Relaxed structures: Im-3m K(110) on R3m MoS2(0001)

3 cells of K(110) on 7 of MoS2(0001), with [001] along [10-10]; the film is strained by +3.8% and −1.2% in the plane and −1.6% along its normal. The learned potential PET-MAD placed the film on the substrate, for up to three pairs of terminations. DFT then relaxed up to 6 Å on each side of the interface, with the rest of the substrate held and the rest of the film rigid, and the same atoms of each slab alone.

The strained slab of Im-3m K(110) alone (K12), relaxed in r2SCAN+rVV10:
12
Lattice="0 5.5037 0 -11.1214 -2.7519 0 0 0 25.6" pbc="T T F"
K -7.841 -0.31 7.32
K -4.124 2.411 7.311
K -0.407 5.202 7.294
K -4.481 -0.311 10.958
K -8.164 2.439 10.978
K -0.749 2.449 10.953
K -8.13 -0.311 14.621
K -4.423 2.441 14.621
K -0.716 5.192 14.621
K -4.422 -0.312 18.306
K -8.129 2.439 18.306
K -0.715 2.439 18.306
